Relaxed structures: P-3m1 CaZn2P2(10-11) on P42/mnm SnO2(100)

2 cells of CaZn2P2(10-11) on 4 of SnO2(100), with [1-210] along [01-2]; the film is strained by +2.1% and −2.2% in the plane and +0.2% along its normal. The learned potential PET-MAD placed the film on the substrate, for up to three pairs of terminations. DFT then relaxed up to 6 Å on each side of the interface, with the rest of the substrate held and the rest of the film rigid, and the same atoms of each slab alone.

The interface (16 Ca, 64 O, 32 P, 32 Sn and 32 Zn atoms), relaxed in r2SCAN+rVV10:
176
Lattice="6.4097 4.7519 0 -6.4097 4.7519 0 0 0 57.6" pbc="T T F"
O -0.001 1.725 7.088
O -3.206 6.477 7.088
O -0.001 6.477 7.088
O 3.204 6.477 7.088
Sn -1.603 2.321 8.122
Sn 1.601 2.321 8.122
Sn -1.604 7.073 8.122
Sn 1.601 7.073 8.122
O -3.205 3.425 8.982
O 0 3.425 8.982
O 3.205 3.425 8.982
O 0 8.177 8.982
O -4.809 5.725 9.64
O -1.604 5.725 9.64
O 1.601 5.725 9.64
O 4.806 5.725 9.64
Sn -0.001 0.005 10.524
Sn -3.206 4.757 10.524
Sn -0.001 4.757 10.524
Sn 3.203 4.757 10.524
O -4.809 3.822 11.432
O -1.604 3.822 11.432
O 1.601 3.822 11.432
O 4.806 3.822 11.432
O 0 1.451 11.983
O -3.205 6.203 11.983
O 0 6.203 11.983
O 3.205 6.203 11.983
Sn -1.602 2.376 12.896
Sn 1.602 2.376 12.896
Sn -1.602 7.128 12.896
Sn 1.602 7.128 12.896
O -3.205 3.299 13.82
O 0 3.3 13.82
O 3.205 3.299 13.82
O 0 8.052 13.82
O -4.807 5.676 14.349
O -1.602 5.676 14.349
O 1.602 5.675 14.349
O 4.807 5.676 14.349
Sn 0 0 15.272
Sn -3.205 4.752 15.272
Sn 0 4.752 15.272
Sn 3.205 4.752 15.272
O -4.807 3.828 16.196
O -1.602 3.828 16.196
O 1.602 3.828 16.196
O 4.807 3.828 16.196
O 0 1.452 16.725
O -3.205 6.204 16.725
O 0 6.204 16.725
O 3.205 6.204 16.725
Sn -1.602 2.376 17.648
Sn 1.602 2.376 17.648
Sn -1.602 7.128 17.648
Sn 1.602 7.128 17.648
O -3.205 3.299 18.572
O 0 3.3 18.572
O 3.205 3.299 18.572
O 0 8.052 18.572
O -4.807 5.676 19.101
O -1.602 5.676 19.101
O 1.602 5.675 19.101
O 4.807 5.676 19.101
Sn 0 0 20.024
Sn -3.205 4.752 20.024
Sn 0 4.752 20.024
Sn 3.205 4.752 20.024
O -4.814 3.819 20.949
O 1.605 3.839 20.943
O -1.602 3.829 20.953
O 4.811 3.837 20.975
O -0.009 1.451 21.481
O -3.175 6.203 21.503
O -0.023 6.179 21.528
O 3.207 6.177 21.504
Sn -1.602 2.376 22.399
Sn 1.609 2.387 22.36
Sn 1.59 7.102 22.399
Sn -1.594 7.156 22.444
O -3.235 3.331 23.259
O 0.019 3.328 23.303
O 3.196 3.321 23.36
O 0.026 8.085 23.383
O -4.804 5.737 23.819
O -1.608 5.817 24.042
O 1.61 5.767 23.969
O 4.8 5.791 23.974
Sn -3.212 4.698 24.713
Sn 0.021 0.056 24.803
Sn -0.027 4.669 24.828
Sn 3.228 4.698 24.844
O -1.684 3.692 25.599
O 4.891 4.003 25.864
O 1.597 4.15 25.951
O -4.749 4.544 26.033
Zn -1.847 2.998 27.555
Zn 1.39 5.148 27.774
Ca -0.799 7.971 27.987
P -0.967 5.113 28.187
Ca -4.033 5.413 28.207
P 2.281 7.282 28.15
P -0.461 1.268 28.509
P 2.813 3.476 28.722
Zn 0.497 3.259 29.374
Zn 3.727 5.618 29.357
Zn -1.244 5.416 30.535
Zn 1.98 7.7 30.491
P -3.538 5.058 31.224
P -0.313 7.477 31.236
Ca -0.06 0.808 31.416
Ca 3.168 3.158 31.497
P 0.204 3.671 31.716
P 3.44 6.016 31.728
Zn -2.092 3.385 32.385
Zn 1.124 5.78 32.38
Zn -3.788 5.408 33.62
Zn -0.583 7.784 33.62
P 0.306 0.388 34.332
P 3.511 2.764 34.332
Ca 0.583 3.235 34.552
Ca 3.788 5.611 34.552
P -2.342 3.706 34.774
P 0.863 6.082 34.774
Zn -1.456 5.815 35.486
Zn 1.749 8.191 35.486
Zn 0.025 0.696 36.714
Zn 3.23 3.072 36.714
P 0.914 2.804 37.427
P 4.119 5.18 37.427
Ca -2.013 3.275 37.647
Ca 1.192 5.651 37.647
P -4.939 3.747 37.869
P -1.734 6.123 37.869
Zn -4.053 5.856 38.581
Zn -0.848 8.232 38.581
Zn 0.634 3.113 39.809
Zn 3.838 5.489 39.809
P -1.683 2.845 40.521
P 1.522 5.221 40.521
Ca -1.405 5.692 40.742
Ca 1.8 8.068 40.742
P -4.33 6.163 40.964
P -1.126 8.539 40.964
Zn -0.24 1.144 41.675
Zn 2.965 3.52 41.675
Zn -1.963 3.154 42.904
Zn 1.242 5.529 42.904
P -1.075 5.261 43.616
P 2.13 7.637 43.616
Ca -4.002 5.732 43.836
Ca -0.797 8.108 43.836
P -0.517 1.452 44.058
P 2.687 3.828 44.058
Zn 0.368 3.561 44.77
Zn 3.573 5.937 44.77
Zn -1.355 5.57 45.998
Zn 1.85 7.946 45.998
P -3.664 5.311 46.666
P -0.459 7.687 46.666
Ca -0.172 1.038 46.916
Ca 3.033 3.413 46.916
P 0.1 3.891 47.152
P 3.305 6.267 47.152
Zn -2.229 3.636 47.877
Zn 0.976 6.012 47.877
Zn -4.008 5.776 48.977
Zn -0.803 8.152 48.977
P 0.156 0.653 49.853
P 3.361 3.029 49.853
Ca 0.442 3.469 50.002
Ca 3.647 5.845 50.002
P -2.476 3.915 50.286
P 0.729 6.291 50.286
Zn -4.805 3.674 50.437
Zn -1.6 6.049 50.437

The strained slab of P-3m1 CaZn2P2(10-11) alone (16 Ca, 32 P and 32 Zn atoms), relaxed in r2SCAN+rVV10:
80
Lattice="6.4097 4.7519 0 -6.4097 4.7519 0 0 0 35.84" pbc="T T F"
Zn -1.824 2.924 6.681
Zn 1.381 5.3 6.681
P -0.95 5.061 6.822
P 2.255 7.437 6.822
Ca -3.852 5.492 7.109
Ca -0.647 7.867 7.109
P -0.375 1.185 7.247
P 2.83 3.561 7.247
Zn 0.598 3.181 8.122
Zn 3.803 5.557 8.122
Zn -1.204 5.336 9.23
Zn 2.001 7.712 9.23
P -3.518 5.07 9.962
P -0.313 7.446 9.962
Ca -0.039 0.788 10.196
Ca 3.166 3.164 10.196
P 0.232 3.647 10.433
P 3.437 6.023 10.433
Zn -2.068 3.374 11.124
Zn 1.136 5.75 11.124
Zn -3.783 5.408 12.346
Zn -0.578 7.784 12.346
P 0.31 0.388 13.058
P 3.515 2.764 13.058
Ca 0.588 3.234 13.278
Ca 3.793 5.61 13.278
P -2.337 3.706 13.501
P 0.867 6.082 13.501
Zn -1.452 5.815 14.212
Zn 1.753 8.191 14.212
Zn 0.03 0.696 15.441
Zn 3.235 3.072 15.441
P 0.918 2.804 16.153
P 4.123 5.18 16.153
Ca -2.009 3.275 16.373
Ca 1.196 5.651 16.373
P -4.934 3.747 16.595
P -1.729 6.122 16.595
Zn -4.048 5.855 17.307
Zn -0.844 8.231 17.307
Zn 0.638 3.113 18.535
Zn 3.843 5.489 18.535
P -1.678 2.845 19.247
P 1.527 5.221 19.247
Ca -1.4 5.691 19.468
Ca 1.804 8.067 19.468
P -4.326 6.163 19.69
P -1.121 8.539 19.69
Zn -0.235 1.144 20.401
Zn 2.969 3.52 20.401
Zn -1.959 3.153 21.63
Zn 1.246 5.529 21.63
P -1.07 5.261 22.342
P 2.135 7.637 22.342
Ca -3.997 5.732 22.562
Ca -0.792 8.108 22.562
P -0.513 1.452 22.785
P 2.692 3.828 22.785
Zn 0.373 3.56 23.496
Zn 3.578 5.936 23.496
Zn -1.35 5.57 24.724
Zn 1.854 7.946 24.724
P -3.659 5.311 25.392
P -0.454 7.687 25.392
Ca -0.167 1.037 25.642
Ca 3.038 3.413 25.642
P 0.105 3.891 25.878
P 3.31 6.267 25.878
Zn -2.224 3.636 26.603
Zn 0.981 6.012 26.603
Zn -4.004 5.776 27.703
Zn -0.799 8.152 27.703
P 0.161 0.653 28.58
P 3.366 3.029 28.58
Ca 0.447 3.469 28.728
Ca 3.652 5.845 28.728
P -2.471 3.915 29.012
P 0.734 6.291 29.012
Zn -4.8 3.673 29.163
Zn -1.595 6.049 29.163
